Tetragonal MgVPBr from first principles

The formula and the starting structure were drawn at random, so another structure may well be more stable.

Structure relaxed by PBE in the program Quantum ESPRESSO. Also run on that structure: r2SCAN (VASP). Relaxed separately: the machine-learned potential PET-OMat-S.

Computing times, on virtual CPUs of a shared server
Method | k-points | One run
PBE (Quantum ESPRESSO) | 10×10×10 | 2.5 min on 16 CPUs
r2SCAN (VASP) | 10×10×10 | not given
PET-OMat-S | n/a | under 1 s on 1 CPU
One run is the wall time to compute the 8-atom cell from scratch, at fixed geometry with those k-points, plus any analysis of its bands, orbitals and charges, which differs between methods.

The density of states is a broadened average over interpolated bands, and can be 20% or more from the value at the Fermi level itself. The orbitals' densities at the program's own Fermi level add up to more than the PBE density of states. Two such values in three are over 10% too low, and some by half. The formation energy's elemental references include the Br2 molecule and orthorhombic P. Bulk MgVPBr was computed with one antiparallel order, which can lower its symmetry. At its relaxed geometry under PBE, the parallel order ends about 50 meV per magnetic atom higher, and no other order was tried.

{"space_group": "P4/mmm (No. 123)", "abc_angstrom": [3.817, 3.817, 5.259], "angles": [90, 90, 90], "sites": [["Mg", "1d", 0.5, 0.5, 0.5], ["P", "1b", 0, 0, 0.5], ["V", "1a", 0, 0, 0], ["Br", "1c", 0.5, 0.5, 0]]}

Formation energy (eV/atom): PBE gives −0.317, PET-OMat-S gives −0.318
Volume per atom (Å³): PBE gives 19.15, PET-OMat-S gives 19.21
Bulk modulus (GPa): PET-OMat-S gives 59
Density of states within 0.4 eV of E_F (states/eV per atom): PBE gives 0.67, r2SCAN gives 0.38

It has no band gap in PBE, and the states at the Fermi level are mainly V d.

At 0 K, PET-OMat-S finds no imaginary vibration in a supercell of 64 atoms.